Relaxed structures from a DFT study of these cases:
- a 2-atom W cluster on Cu(100)
- a single W adatom on Cu(100)
- a 3-atom W cluster on Cu(100)
- a 4-atom W cluster on Cu(100)
- a 5-atom W cluster on Cu(100)
- a 6-atom W cluster on Cu(100)

They can include metastable forms and reference structures, such as a clean host or a free molecule. Learned potentials proposed many of the starting structures, and made any amorphous part.

A slab (Cu80W5), relaxed in r2SCAN+rVV10 with the first 32 atoms held:
85
Lattice="10.0709 0 0 0 10.0709 0 0 0 25.6" pbc="T T F"
Cu 0 0 2
Cu 2.518 0 2
Cu 5.035 0 2
Cu 7.553 0 2
Cu 0 2.518 2
Cu 2.518 2.518 2
Cu 5.035 2.518 2
Cu 7.553 2.518 2
Cu 0 5.035 2
Cu 2.518 5.035 2
Cu 5.035 5.035 2
Cu 7.553 5.035 2
Cu 0 7.553 2
Cu 2.518 7.553 2
Cu 5.035 7.553 2
Cu 7.553 7.553 2
Cu 1.259 1.259 3.78
Cu 3.777 1.259 3.78
Cu 6.294 1.259 3.78
Cu 8.812 1.259 3.78
Cu 1.259 3.777 3.78
Cu 3.777 3.777 3.78
Cu 6.294 3.777 3.78
Cu 8.812 3.777 3.78
Cu 1.259 6.294 3.78
Cu 3.777 6.294 3.78
Cu 6.294 6.294 3.78
Cu 8.812 6.294 3.78
Cu 1.259 8.812 3.78
Cu 3.777 8.812 3.78
Cu 6.294 8.812 3.78
Cu 8.812 8.812 3.78
Cu 0.001 0.005 5.565
Cu 2.52 0.016 5.566
Cu 5.053 0.008 5.566
Cu 2.519 2.523 5.563
Cu 5.056 2.534 5.563
Cu 7.554 2.514 5.562
Cu 10.06 2.521 5.563
Cu 2.515 5.032 5.558
Cu 5.037 5.033 5.569
Cu 7.537 5.024 5.576
Cu 10.053 5.023 5.564
Cu 5.044 7.546 5.563
Cu 7.549 7.543 5.559
Cu 2.515 7.559 5.57
Cu 10.063 7.55 5.568
Cu 7.56 10.068 5.563
Cu 3.811 1.297 7.32
Cu 1.265 3.773 7.346
Cu 1.246 6.273 7.311
Cu 3.782 6.281 7.331
Cu 8.778 6.28 7.336
Cu 1.249 8.844 7.348
Cu 3.801 8.829 7.321
Cu 6.32 8.796 7.348
Cu 8.824 1.234 7.381
Cu 1.242 1.278 7.354
Cu 6.346 1.266 7.357
Cu 8.787 3.738 7.36
Cu 3.773 3.797 7.369
Cu 6.261 3.774 7.399
Cu 6.266 6.288 7.384
Cu 8.812 8.812 7.35
Cu 10.029 4.976 9.05
Cu 2.516 7.552 8.994
Cu 5.175 0.03 9.071
Cu 0.025 2.498 9.133
Cu 5.001 2.501 9.138
Cu 7.553 2.499 9.115
Cu 7.529 5.017 9.106
Cu 7.512 7.526 9.136
Cu 10.023 7.503 9.061
Cu 10.058 0.024 9.245
W 2.58 0.089 9.243
Cu 2.513 2.616 9.151
Cu 2.515 5.045 9.157
Cu 4.991 5.063 9.205
Cu 5.036 7.556 9.192
Cu 7.601 10.034 9.19
Cu 8.89 8.645 10.829
W 1.111 6.216 10.979
W 3.85 9.02 11.02
W 3.404 6.561 11.148
W 1.435 8.62 11.064

A slab (Cu80W5), relaxed in RPBE with the first 32 atoms held:
85
Lattice="10.3891 0 0 0 10.3891 0 0 0 26.409" pbc="T T F"
Cu 0 0 2.063
Cu 2.598 0 2.063
Cu 5.194 0 2.063
Cu 7.792 0 2.063
Cu 0 2.598 2.063
Cu 2.598 2.598 2.063
Cu 5.194 2.598 2.063
Cu 7.792 2.598 2.063
Cu 0 5.194 2.063
Cu 2.598 5.194 2.063
Cu 5.194 5.194 2.063
Cu 7.792 5.194 2.063
Cu 0 7.792 2.063
Cu 2.598 7.792 2.063
Cu 5.194 7.792 2.063
Cu 7.792 7.792 2.063
Cu 1.299 1.299 3.9
Cu 3.896 1.299 3.9
Cu 6.493 1.299 3.9
Cu 9.091 1.299 3.9
Cu 1.299 3.896 3.9
Cu 3.896 3.896 3.9
Cu 6.493 3.896 3.9
Cu 9.091 3.896 3.9
Cu 1.299 6.493 3.9
Cu 3.896 6.493 3.9
Cu 6.493 6.493 3.9
Cu 9.091 6.493 3.9
Cu 1.299 9.091 3.9
Cu 3.896 9.091 3.9
Cu 6.493 9.091 3.9
Cu 9.091 9.091 3.9
Cu 0.011 -0.001 5.744
Cu 0.016 2.587 5.726
Cu 2.591 2.595 5.74
Cu 5.164 2.582 5.729
Cu 7.779 2.583 5.734
Cu 0.023 5.21 5.732
Cu 2.599 5.2 5.745
Cu 5.173 5.193 5.729
Cu 7.788 5.2 5.741
Cu 0.022 7.816 5.737
Cu 2.611 7.798 5.74
Cu 5.188 7.799 5.734
Cu 7.799 7.81 5.727
Cu 5.186 10.369 5.741
Cu 7.795 10.375 5.737
Cu 2.592 10.387 5.751
Cu 6.471 1.256 7.54
Cu 6.421 3.869 7.513
Cu 9.117 3.874 7.487
Cu 6.463 6.522 7.518
Cu 9.125 6.546 7.515
Cu 1.266 1.319 7.617
Cu 3.877 1.286 7.579
Cu 9.096 1.278 7.556
Cu 1.295 3.897 7.583
Cu 3.887 3.897 7.609
Cu 1.332 6.528 7.58
Cu 3.927 6.476 7.618
Cu 1.299 9.122 7.62
Cu 3.921 9.058 7.598
Cu 6.526 9.075 7.611
Cu 9.103 9.112 7.621
Cu 7.783 5.209 9.097
Cu 7.766 2.587 9.224
Cu 0.035 5.256 9.323
Cu 2.601 0.008 9.372
Cu 5.095 2.537 9.419
Cu 2.548 2.603 9.386
Cu 2.592 5.199 9.382
Cu 0.037 7.838 9.394
Cu 2.65 7.796 9.376
Cu 5.18 10.316 9.375
Cu 10.373 0.097 9.499
Cu 10.358 2.67 9.491
Cu 5.166 5.193 9.55
Cu 5.287 7.738 9.49
Cu 7.844 7.769 9.454
Cu 7.83 10.337 9.488
W 6.463 1.187 11.325
W 6.545 3.711 11.299
W 8.88 4.386 11.252
W 6.999 6.115 11.326
W 8.685 1.772 11.466

A slab (Cu80W5), relaxed in PBEsol with the first 32 atoms held:
85
Lattice="10.08 0 0 0 10.08 0 0 0 25.623" pbc="T T F"
Cu 0 0 2.002
Cu 2.52 0 2.002
Cu 5.04 0 2.002
Cu 7.56 0 2.002
Cu 0 2.52 2.002
Cu 2.52 2.52 2.002
Cu 5.04 2.52 2.002
Cu 7.56 2.52 2.002
Cu 0 5.04 2.002
Cu 2.52 5.04 2.002
Cu 5.04 5.04 2.002
Cu 7.56 5.04 2.002
Cu 0 7.56 2.002
Cu 2.52 7.56 2.002
Cu 5.04 7.56 2.002
Cu 7.56 7.56 2.002
Cu 1.26 1.26 3.783
Cu 3.78 1.26 3.783
Cu 6.3 1.26 3.783
Cu 8.82 1.26 3.783
Cu 1.26 3.78 3.783
Cu 3.78 3.78 3.783
Cu 6.3 3.78 3.783
Cu 8.82 3.78 3.783
Cu 1.26 6.3 3.783
Cu 3.78 6.3 3.783
Cu 6.3 6.3 3.783
Cu 8.82 6.3 3.783
Cu 1.26 8.82 3.783
Cu 3.78 8.82 3.783
Cu 6.3 8.82 3.783
Cu 8.82 8.82 3.783
Cu 0.01 0.002 5.573
Cu 2.514 -0.001 5.579
Cu 0.014 2.51 5.557
Cu 2.514 2.518 5.569
Cu 5.013 2.504 5.561
Cu 7.547 2.509 5.57
Cu 2.523 5.046 5.574
Cu 5.022 5.038 5.559
Cu 7.557 5.044 5.576
Cu 0.021 5.055 5.563
Cu 0.021 7.583 5.565
Cu 2.532 7.564 5.568
Cu 5.035 7.564 5.565
Cu 7.566 7.574 5.56
Cu 5.032 10.063 5.572
Cu 7.562 10.07 5.57
Cu 6.277 1.22 7.331
Cu 8.827 1.242 7.341
Cu 6.229 3.757 7.301
Cu 8.852 3.759 7.274
Cu 6.269 6.325 7.309
Cu 8.857 6.352 7.299
Cu 3.759 1.245 7.358
Cu 1.232 1.28 7.39
Cu 1.261 3.783 7.357
Cu 3.768 3.78 7.378
Cu 1.295 6.336 7.355
Cu 3.807 6.285 7.392
Cu 1.262 8.85 7.391
Cu 3.794 8.786 7.367
Cu 6.322 8.803 7.378
Cu 8.837 8.842 7.381
Cu 7.565 5.051 8.842
Cu 7.536 2.516 8.968
Cu 2.515 0.008 9.106
Cu 2.477 2.527 9.117
Cu 4.94 2.465 9.144
Cu 2.514 5.042 9.114
Cu 0.043 5.107 9.052
Cu 0.034 7.612 9.122
Cu 2.569 7.566 9.108
Cu 5.007 9.993 9.099
Cu 10.07 0.086 9.216
Cu 10.069 2.591 9.21
Cu 5.116 7.51 9.222
Cu 7.616 7.554 9.161
Cu 7.596 10.02 9.188
Cu 4.997 5.033 9.259
W 8.653 4.217 10.942
W 6.249 1.127 10.974
W 6.341 3.615 11.02
W 6.728 5.987 10.961
W 8.476 1.666 11.126

A slab (Cu80W5), relaxed in RPBE with the first 32 atoms held:
85
Lattice="10.3891 0 0 0 10.3891 0 0 0 26.409" pbc="T T F"
Cu 0 0 2.063
Cu 2.598 0 2.063
Cu 5.194 0 2.063
Cu 7.792 0 2.063
Cu 0 2.598 2.063
Cu 2.598 2.598 2.063
Cu 5.194 2.598 2.063
Cu 7.792 2.598 2.063
Cu 0 5.194 2.063
Cu 2.598 5.194 2.063
Cu 5.194 5.194 2.063
Cu 7.792 5.194 2.063
Cu 0 7.792 2.063
Cu 2.598 7.792 2.063
Cu 5.194 7.792 2.063
Cu 7.792 7.792 2.063
Cu 1.299 1.299 3.9
Cu 3.896 1.299 3.9
Cu 6.493 1.299 3.9
Cu 9.091 1.299 3.9
Cu 1.299 3.896 3.9
Cu 3.896 3.896 3.9
Cu 6.493 3.896 3.9
Cu 9.091 3.896 3.9
Cu 1.299 6.493 3.9
Cu 3.896 6.493 3.9
Cu 6.493 6.493 3.9
Cu 9.091 6.493 3.9
Cu 1.299 9.091 3.9
Cu 3.896 9.091 3.9
Cu 6.493 9.091 3.9
Cu 9.091 9.091 3.9
Cu -0.001 0 5.743
Cu 5.195 0.001 5.744
Cu 7.791 -0.001 5.739
Cu 0.001 2.597 5.739
Cu 2.598 2.598 5.731
Cu 5.194 2.598 5.74
Cu 7.791 2.597 5.739
Cu 0 5.194 5.744
Cu 2.598 5.203 5.732
Cu 5.195 5.194 5.744
Cu 7.792 5.195 5.74
Cu 0.008 7.792 5.731
Cu 2.598 7.792 5.737
Cu 5.187 7.792 5.732
Cu 7.792 7.792 5.731
Cu 2.598 10.381 5.732
Cu 1.306 1.294 7.566
Cu 3.889 1.296 7.569
Cu 6.492 1.298 7.574
Cu 9.091 1.297 7.573
Cu 1.306 3.9 7.566
Cu 3.889 3.9 7.569
Cu 6.492 3.897 7.574
Cu 9.091 3.896 7.573
Cu 1.302 6.496 7.582
Cu 3.895 6.496 7.583
Cu 6.489 6.5 7.568
Cu 9.095 6.5 7.567
Cu 1.301 9.088 7.582
Cu 3.894 9.09 7.583
Cu 6.489 9.084 7.568
Cu 9.095 9.083 7.567
Cu 2.597 0.009 9.376
Cu 0.099 2.597 9.402
Cu 2.595 2.598 9.38
Cu 5.093 2.598 9.409
Cu 7.792 2.597 9.353
Cu 0.019 5.213 9.38
Cu 2.597 5.186 9.376
Cu 5.178 5.213 9.383
Cu 7.792 5.294 9.404
Cu 2.598 7.793 9.362
Cu 5.204 7.794 9.376
Cu 7.792 7.791 9.38
Cu 10.381 7.792 9.376
Cu 7.792 10.288 9.406
Cu 0.018 10.371 9.38
Cu 5.177 10.373 9.382
W 6.525 1.329 11.297
W 9.063 1.328 11.295
W 6.525 3.867 11.298
W 9.063 3.866 11.293
W 7.796 2.598 13.044

A slab (Cu80W5), relaxed in PBEsol with the first 32 atoms held:
85
Lattice="10.08 0 0 0 10.08 0 0 0 25.623" pbc="T T F"
Cu 0 0 2.002
Cu 2.52 0 2.002
Cu 5.04 0 2.002
Cu 7.56 0 2.002
Cu 0 2.52 2.002
Cu 2.52 2.52 2.002
Cu 5.04 2.52 2.002
Cu 7.56 2.52 2.002
Cu 0 5.04 2.002
Cu 2.52 5.04 2.002
Cu 5.04 5.04 2.002
Cu 7.56 5.04 2.002
Cu 0 7.56 2.002
Cu 2.52 7.56 2.002
Cu 5.04 7.56 2.002
Cu 7.56 7.56 2.002
Cu 1.26 1.26 3.783
Cu 3.78 1.26 3.783
Cu 6.3 1.26 3.783
Cu 8.82 1.26 3.783
Cu 1.26 3.78 3.783
Cu 3.78 3.78 3.783
Cu 6.3 3.78 3.783
Cu 8.82 3.78 3.783
Cu 1.26 6.3 3.783
Cu 3.78 6.3 3.783
Cu 6.3 6.3 3.783
Cu 8.82 6.3 3.783
Cu 1.26 8.82 3.783
Cu 3.78 8.82 3.783
Cu 6.3 8.82 3.783
Cu 8.82 8.82 3.783
Cu -0.001 0.001 5.574
Cu 5.041 0.001 5.573
Cu 7.561 0 5.571
Cu 0 2.52 5.572
Cu 2.52 2.52 5.561
Cu 5.04 2.52 5.571
Cu 7.56 2.52 5.573
Cu -0.001 5.039 5.574
Cu 2.52 5.047 5.56
Cu 5.041 5.039 5.573
Cu 7.561 5.04 5.572
Cu 0.007 7.56 5.561
Cu 2.52 7.56 5.566
Cu 5.033 7.56 5.56
Cu 7.561 7.56 5.562
Cu 2.52 10.073 5.56
Cu 1.269 1.255 7.344
Cu 3.77 1.255 7.343
Cu 1.269 3.785 7.344
Cu 3.77 3.785 7.343
Cu 6.295 6.31 7.343
Cu 8.826 6.31 7.345
Cu 6.295 8.811 7.342
Cu 8.826 8.811 7.344
Cu 6.298 1.258 7.355
Cu 8.823 1.258 7.356
Cu 6.298 3.783 7.355
Cu 8.823 3.783 7.356
Cu 1.264 6.304 7.357
Cu 3.776 6.304 7.355
Cu 1.264 8.816 7.357
Cu 3.776 8.816 7.355
Cu 2.521 0.008 9.106
Cu 0.098 2.52 9.122
Cu 2.518 2.519 9.118
Cu 4.939 2.52 9.119
Cu 7.561 2.52 9.086
Cu 2.521 5.031 9.106
Cu 0.024 5.064 9.103
Cu 5.016 5.065 9.1
Cu 7.559 5.141 9.121
Cu 2.521 7.56 9.093
Cu 5.048 7.561 9.103
Cu 7.559 7.561 9.115
Cu 10.072 7.56 9.109
Cu 7.559 9.98 9.121
Cu 0.025 10.056 9.103
Cu 5.016 10.056 9.099
W 6.299 1.26 10.973
W 8.818 1.26 10.978
W 6.299 3.78 10.974
W 8.818 3.779 10.978
W 7.556 2.519 12.696

A slab (Cu80W6, net moment 0.2 μB), relaxed in r2SCAN+rVV10 with the first 32 atoms held:
86
Lattice="10.0709 0 0 0 10.0709 0 0 0 25.6" pbc="T T F"
Cu 0 0 2
Cu 2.518 0 2
Cu 5.035 0 2
Cu 7.553 0 2
Cu 0 2.518 2
Cu 2.518 2.518 2
Cu 5.035 2.518 2
Cu 7.553 2.518 2
Cu 0 5.035 2
Cu 2.518 5.035 2
Cu 5.035 5.035 2
Cu 7.553 5.035 2
Cu 0 7.553 2
Cu 2.518 7.553 2
Cu 5.035 7.553 2
Cu 7.553 7.553 2
Cu 1.259 1.259 3.78
Cu 3.777 1.259 3.78
Cu 6.294 1.259 3.78
Cu 8.812 1.259 3.78
Cu 1.259 3.777 3.78
Cu 3.777 3.777 3.78
Cu 6.294 3.777 3.78
Cu 8.812 3.777 3.78
Cu 1.259 6.294 3.78
Cu 3.777 6.294 3.78
Cu 6.294 6.294 3.78
Cu 8.812 6.294 3.78
Cu 1.259 8.812 3.78
Cu 3.777 8.812 3.78
Cu 6.294 8.812 3.78
Cu 8.812 8.812 3.78
Cu 2.516 2.529 5.562
Cu 5.042 2.522 5.56
Cu 7.546 2.521 5.567
Cu 10.05 2.53 5.559
Cu 0 5.046 5.566
Cu 2.527 5.044 5.562
Cu 5.052 5.042 5.572
Cu 7.552 5.036 5.569
Cu 0 7.542 5.566
Cu 2.527 7.544 5.562
Cu 5.052 7.547 5.572
Cu 7.552 7.553 5.569
Cu 2.516 10.06 5.562
Cu 5.042 10.067 5.56
Cu 7.546 10.068 5.567
Cu 10.05 10.059 5.559
Cu 1.217 1.259 7.277
Cu 3.783 1.259 7.303
Cu 8.788 1.259 7.343
Cu 1.249 3.807 7.319
Cu 3.794 3.79 7.333
Cu 1.249 8.781 7.319
Cu 3.794 8.799 7.333
Cu 6.274 1.259 7.363
Cu 6.289 3.765 7.377
Cu 8.802 3.8 7.35
Cu 1.282 6.294 7.372
Cu 3.795 6.294 7.36
Cu 6.326 6.294 7.367
Cu 8.85 6.294 7.38
Cu 6.289 8.824 7.377
Cu 8.802 8.789 7.35
Cu 2.478 0.009 8.976
Cu 2.478 2.509 8.976
Cu 7.532 0.005 9.108
Cu 7.532 2.512 9.108
Cu 9.997 2.562 9.075
Cu 5.087 5.043 9.126
Cu 7.59 5.037 9.11
Cu 5.087 7.546 9.126
Cu 7.59 7.552 9.11
Cu 9.997 10.027 9.075
Cu 5.035 0.032 9.18
Cu 5.035 2.486 9.18
Cu 0.045 5.046 9.189
Cu 2.554 5.071 9.152
Cu 0.045 7.543 9.189
Cu 2.554 7.518 9.152
W 3.829 3.737 11.036
W 3.829 8.852 11.036
W 0.776 1.259 11.091
W 3.225 1.259 11.103
W 1.542 3.61 11.072
W 1.541 8.979 11.072

A slab (Cu80W6), relaxed in r2SCAN+rVV10 with the first 32 atoms held:
86
Lattice="10.0709 0 0 0 10.0709 0 0 0 25.6" pbc="T T F"
Cu 0 0 2
Cu 2.518 0 2
Cu 5.035 0 2
Cu 7.553 0 2
Cu 0 2.518 2
Cu 2.518 2.518 2
Cu 5.035 2.518 2
Cu 7.553 2.518 2
Cu 0 5.035 2
Cu 2.518 5.035 2
Cu 5.035 5.035 2
Cu 7.553 5.035 2
Cu 0 7.553 2
Cu 2.518 7.553 2
Cu 5.035 7.553 2
Cu 7.553 7.553 2
Cu 1.259 1.259 3.78
Cu 3.777 1.259 3.78
Cu 6.294 1.259 3.78
Cu 8.812 1.259 3.78
Cu 1.259 3.777 3.78
Cu 3.777 3.777 3.78
Cu 6.294 3.777 3.78
Cu 8.812 3.777 3.78
Cu 1.259 6.294 3.78
Cu 3.777 6.294 3.78
Cu 6.294 6.294 3.78
Cu 8.812 6.294 3.78
Cu 1.259 8.812 3.78
Cu 3.777 8.812 3.78
Cu 6.294 8.812 3.78
Cu 8.812 8.812 3.78
Cu 0.005 2.518 5.549
Cu 5.032 2.518 5.545
Cu 5.037 0.001 5.565
Cu 2.536 2.518 5.55
Cu 7.544 2.518 5.553
Cu 2.521 5.042 5.567
Cu 5.037 5.035 5.566
Cu 7.55 5.045 5.575
Cu 10.069 5.045 5.575
Cu 2.517 7.553 5.571
Cu 5.034 7.553 5.568
Cu 7.553 7.553 5.577
Cu 10.06 7.553 5.581
Cu 2.522 10.064 5.567
Cu 7.55 10.061 5.575
Cu 10.069 10.061 5.575
Cu 1.288 1.278 7.314
Cu 6.28 1.273 7.334
Cu 8.807 1.277 7.322
Cu 1.288 3.758 7.315
Cu 6.28 3.763 7.334
Cu 8.807 3.759 7.322
Cu 3.787 1.265 7.353
Cu 3.786 3.771 7.353
Cu 1.262 6.3 7.357
Cu 3.776 6.291 7.356
Cu 6.286 6.299 7.367
Cu 8.796 6.293 7.383
Cu 1.262 8.806 7.356
Cu 3.776 8.816 7.355
Cu 6.286 8.808 7.366
Cu 8.796 8.813 7.383
Cu 0.046 0.128 9.043
Cu 0.045 4.908 9.044
Cu 2.555 0.027 9.122
Cu 7.5 0.079 9.081
Cu 0.01 2.518 9.109
Cu 2.519 2.517 9.108
Cu 5.048 2.518 9.095
Cu 7.568 2.518 9.124
Cu 2.555 5.008 9.123
Cu 5.03 5.039 9.114
Cu 7.5 4.957 9.082
Cu 5.014 7.554 9.124
Cu 10.041 7.553 9.125
Cu 5.03 10.068 9.114
Cu 2.585 7.553 9.151
Cu 7.457 7.553 9.214
W 8.846 6.074 10.913
W 8.846 9.033 10.911
W 1.18 6.258 11.011
W 1.18 8.85 11.01
W 7.825 7.554 12.511
W 0.103 7.555 12.868

A slab (Cu80W6), relaxed in r2SCAN+rVV10 with the first 32 atoms held:
86
Lattice="10.0709 0 0 0 10.0709 0 0 0 25.6" pbc="T T F"
Cu 0 0 2
Cu 2.518 0 2
Cu 5.035 0 2
Cu 7.553 0 2
Cu 0 2.518 2
Cu 2.518 2.518 2
Cu 5.035 2.518 2
Cu 7.553 2.518 2
Cu 0 5.035 2
Cu 2.518 5.035 2
Cu 5.035 5.035 2
Cu 7.553 5.035 2
Cu 0 7.553 2
Cu 2.518 7.553 2
Cu 5.035 7.553 2
Cu 7.553 7.553 2
Cu 1.259 1.259 3.78
Cu 3.777 1.259 3.78
Cu 6.294 1.259 3.78
Cu 8.812 1.259 3.78
Cu 1.259 3.777 3.78
Cu 3.777 3.777 3.78
Cu 6.294 3.777 3.78
Cu 8.812 3.777 3.78
Cu 1.259 6.294 3.78
Cu 3.777 6.294 3.78
Cu 6.294 6.294 3.78
Cu 8.812 6.294 3.78
Cu 1.259 8.812 3.78
Cu 3.777 8.812 3.78
Cu 6.294 8.812 3.78
Cu 8.812 8.812 3.78
Cu 5.037 0.003 5.56
Cu 7.558 0 5.568
Cu 0.007 2.511 5.575
Cu 2.519 2.513 5.577
Cu 5.03 2.521 5.557
Cu 7.556 2.514 5.57
Cu 2.52 5.035 5.558
Cu 5.028 5.041 5.557
Cu 7.548 5.047 5.551
Cu 10.067 5.04 5.555
Cu 2.519 7.548 5.565
Cu 5.033 7.55 5.559
Cu 7.554 7.554 5.577
Cu 10.066 7.555 5.577
Cu 0.004 10.063 5.577
Cu 2.523 10.069 5.562
Cu 6.295 1.273 7.344
Cu 1.259 3.783 7.329
Cu 3.791 3.778 7.348
Cu 6.28 3.795 7.336
Cu 8.792 3.796 7.316
Cu 6.28 6.291 7.341
Cu 3.783 8.812 7.346
Cu 6.294 8.825 7.345
Cu 1.271 1.229 7.383
Cu 3.786 1.247 7.36
Cu 8.826 1.245 7.371
Cu 1.248 6.286 7.356
Cu 3.763 6.293 7.358
Cu 8.815 6.301 7.37
Cu 1.27 8.804 7.36
Cu 8.812 8.809 7.397
Cu 5.018 0 9.138
Cu 5.049 2.486 9.134
Cu 2.557 2.562 9.07
Cu 10.029 2.623 9.099
Cu 7.51 2.667 9.123
Cu 2.506 5.031 9.102
Cu 5.037 5.02 9.095
Cu 10.055 4.986 9.113
Cu 7.562 5.066 9.115
Cu 2.525 7.537 9.113
Cu 4.983 7.526 9.104
Cu 7.48 7.472 9.137
Cu 0.03 7.369 9.247
Cu 2.675 10.053 9.232
W 7.542 0.103 9.42
W 0.096 9.964 9.436
W 1.258 1.431 10.94
Cu 6.068 8.708 10.888
Cu 1.509 8.634 11.012
W 8.694 1.513 11.145
W 8.678 8.679 11.052
W 0.001 0.024 12.466

A slab (Cu80W6), relaxed in RPBE with the first 32 atoms held:
86
Lattice="10.3891 0 0 0 10.3891 0 0 0 26.409" pbc="T T F"
Cu 0 0 2.063
Cu 2.598 0 2.063
Cu 5.194 0 2.063
Cu 7.792 0 2.063
Cu 0 2.598 2.063
Cu 2.598 2.598 2.063
Cu 5.194 2.598 2.063
Cu 7.792 2.598 2.063
Cu 0 5.194 2.063
Cu 2.598 5.194 2.063
Cu 5.194 5.194 2.063
Cu 7.792 5.194 2.063
Cu 0 7.792 2.063
Cu 2.598 7.792 2.063
Cu 5.194 7.792 2.063
Cu 7.792 7.792 2.063
Cu 1.299 1.299 3.9
Cu 3.896 1.299 3.9
Cu 6.493 1.299 3.9
Cu 9.091 1.299 3.9
Cu 1.299 3.896 3.9
Cu 3.896 3.896 3.9
Cu 6.493 3.896 3.9
Cu 9.091 3.896 3.9
Cu 1.299 6.493 3.9
Cu 3.896 6.493 3.9
Cu 6.493 6.493 3.9
Cu 9.091 6.493 3.9
Cu 1.299 9.091 3.9
Cu 3.896 9.091 3.9
Cu 6.493 9.091 3.9
Cu 9.091 9.091 3.9
Cu 2.596 2.612 5.728
Cu 5.204 2.603 5.73
Cu 7.784 2.602 5.74
Cu 10.367 2.611 5.728
Cu -0.001 5.209 5.741
Cu 2.606 5.208 5.734
Cu 5.211 5.204 5.746
Cu 7.791 5.197 5.747
Cu -0.001 7.778 5.741
Cu 2.606 7.779 5.734
Cu 5.211 7.782 5.745
Cu 7.791 7.789 5.746
Cu 2.596 10.375 5.728
Cu 5.204 10.384 5.73
Cu 7.784 10.385 5.74
Cu 10.367 10.375 5.728
Cu 1.259 1.299 7.488
Cu 3.901 1.299 7.517
Cu 1.29 3.928 7.54
Cu 3.912 3.912 7.549
Cu 1.29 9.059 7.539
Cu 3.912 9.075 7.549
Cu 6.467 1.299 7.589
Cu 9.073 1.299 7.567
Cu 6.482 3.886 7.605
Cu 9.086 3.918 7.579
Cu 1.331 6.493 7.615
Cu 3.91 6.493 7.601
Cu 6.515 6.493 7.606
Cu 9.139 6.493 7.618
Cu 6.482 9.101 7.605
Cu 9.086 9.069 7.579
Cu 2.561 0.011 9.231
Cu 2.561 2.587 9.231
Cu 7.77 0.006 9.367
Cu 7.77 2.592 9.367
Cu 10.32 2.639 9.357
Cu 5.235 5.188 9.416
Cu 7.829 5.195 9.376
Cu 5.235 7.799 9.416
Cu 7.829 7.792 9.376
Cu 10.32 10.348 9.357
Cu 5.188 0.035 9.46
Cu 5.188 2.562 9.46
Cu 0.06 5.196 9.481
Cu 2.64 5.224 9.455
Cu 0.06 7.791 9.48
Cu 2.64 7.762 9.455
W 0.824 1.299 11.404
W 3.29 1.299 11.4
W 1.607 3.676 11.383
W 3.916 3.798 11.358
W 3.916 9.189 11.358
W 1.607 9.31 11.383

A slab (Cu80W6), relaxed in PBEsol with the first 32 atoms held:
86
Lattice="10.08 0 0 0 10.08 0 0 0 25.623" pbc="T T F"
Cu 0 0 2.002
Cu 2.52 0 2.002
Cu 5.04 0 2.002
Cu 7.56 0 2.002
Cu 0 2.52 2.002
Cu 2.52 2.52 2.002
Cu 5.04 2.52 2.002
Cu 7.56 2.52 2.002
Cu 0 5.04 2.002
Cu 2.52 5.04 2.002
Cu 5.04 5.04 2.002
Cu 7.56 5.04 2.002
Cu 0 7.56 2.002
Cu 2.52 7.56 2.002
Cu 5.04 7.56 2.002
Cu 7.56 7.56 2.002
Cu 1.26 1.26 3.783
Cu 3.78 1.26 3.783
Cu 6.3 1.26 3.783
Cu 8.82 1.26 3.783
Cu 1.26 3.78 3.783
Cu 3.78 3.78 3.783
Cu 6.3 3.78 3.783
Cu 8.82 3.78 3.783
Cu 1.26 6.3 3.783
Cu 3.78 6.3 3.783
Cu 6.3 6.3 3.783
Cu 8.82 6.3 3.783
Cu 1.26 8.82 3.783
Cu 3.78 8.82 3.783
Cu 6.3 8.82 3.783
Cu 8.82 8.82 3.783
Cu 2.518 2.531 5.565
Cu 5.046 2.524 5.562
Cu 7.553 2.523 5.569
Cu 10.061 2.532 5.561
Cu 2.529 5.049 5.566
Cu 5.055 5.047 5.574
Cu 7.559 5.041 5.572
Cu 0 5.051 5.569
Cu 0 7.549 5.569
Cu 2.529 7.551 5.565
Cu 5.055 7.553 5.574
Cu 7.559 7.559 5.572
Cu 2.518 10.069 5.565
Cu 5.046 10.076 5.562
Cu 7.553 10.077 5.569
Cu 10.061 10.068 5.561
Cu 1.219 1.26 7.282
Cu 3.787 1.26 7.308
Cu 8.799 1.26 7.346
Cu 1.251 3.811 7.323
Cu 3.797 3.794 7.337
Cu 1.251 8.789 7.323
Cu 3.797 8.806 7.337
Cu 6.28 1.26 7.362
Cu 6.293 3.77 7.378
Cu 8.811 3.803 7.352
Cu 1.283 6.3 7.378
Cu 3.797 6.3 7.366
Cu 6.328 6.3 7.37
Cu 8.859 6.3 7.383
Cu 6.293 8.83 7.378
Cu 8.811 8.797 7.352
Cu 2.482 0.008 8.979
Cu 2.482 2.512 8.979
Cu 7.54 0.005 9.103
Cu 7.54 2.515 9.103
Cu 10.006 2.567 9.081
Cu 5.091 5.048 9.131
Cu 7.596 5.041 9.106
Cu 5.091 7.553 9.131
Cu 7.596 7.559 9.106
Cu 10.006 10.034 9.08
Cu 5.044 0.033 9.184
Cu 5.044 2.487 9.184
Cu 0.043 5.051 9.192
Cu 2.554 5.077 9.16
Cu 0.043 7.549 9.192
Cu 2.554 7.523 9.16
W 3.831 3.735 11.021
W 3.831 8.865 11.021
W 0.784 1.26 11.083
W 3.225 1.26 11.103
W 1.54 3.611 11.067
W 1.54 8.989 11.067
